Relaxed structures: Im-3m Li(100) on Pm-3m Ni3Si(100)

1 cell of Li(100) on 1 of Ni3Si(100), with [010] along [010]; the film is strained by −0.5% and −0.5% in the plane and +0.9% along its normal. The learned potential PET-MAD placed the film on the substrate, for up to three pairs of terminations. DFT then relaxed up to 6 Å on each side of the interface, with the rest of the substrate held and the rest of the film rigid, and the same atoms of each slab alone.

The interface (Li7Ni12Si4), relaxed in r2SCAN+rVV10:
23
Lattice="3.4579 0 0 0 3.4579 0 0 0 38.4" pbc="T T F"
Ni 1.73 1.729 7.496
Si 0 0.001 7.631
Ni 1.728 0.002 9.246
Ni 3.457 1.73 9.245
Si 0.002 0 10.99
Ni 1.728 1.729 10.976
Ni 1.729 0 12.696
Ni 0 1.729 12.696
Si 0 0 14.425
Ni 1.729 1.729 14.425
Ni 1.728 0 16.148
Ni 3.458 1.729 16.148
Ni 1.728 1.729 17.855
Si 3.457 3.457 17.883
Ni 3.457 1.728 19.539
Ni 1.728 3.458 19.539
Li 3.457 3.455 21.209
Li 1.727 1.734 21.681
Li 3.444 0.084 23.973
Li 1.714 1.82 25.699
Li 3.443 0.095 27.399
Li 1.715 1.831 29.095
Li 3.444 0.105 30.959

The strained slab of Im-3m Li(100) alone (Li7), relaxed in r2SCAN+rVV10:
7
Lattice="3.4579 0 0 0 3.4579 0 0 0 24" pbc="T T F"
Li 3.447 0.096 6.744
Li 1.718 1.822 8.603
Li 3.445 0.09 10.301
Li 1.715 1.817 11.996
Li 3.443 0.092 13.695
Li 1.716 1.828 15.391
Li 3.444 0.102 17.256

The interface (Li7Ni12Si4), relaxed in r2SCAN+rVV10:
23
Lattice="3.4579 0 0 0 3.4579 0 0 0 38.4" pbc="T T F"
Ni 1.728 0.001 7.504
Ni 3.457 1.729 7.505
Si 0.001 0.001 9.104
Ni 1.728 1.73 9.147
Ni 1.728 0 10.857
Ni 3.458 1.729 10.857
Si 0 0 12.572
Ni 1.729 1.729 12.572
Ni 1.729 0 14.301
Ni 0 1.729 14.301
Si 3.457 0 16.017
Ni 1.728 1.728 16.032
Ni 3.455 1.728 17.763
Ni 1.727 3.457 17.761
Si 3.456 0 19.413
Ni 1.725 1.728 19.539
Li 3.449 1.731 21.299
Li 1.733 3.455 21.691
Li 0.124 1.686 23.962
Li 1.85 3.412 25.66
Li 0.12 1.688 27.36
Li 1.851 3.424 29.056
Li 0.121 1.697 30.921
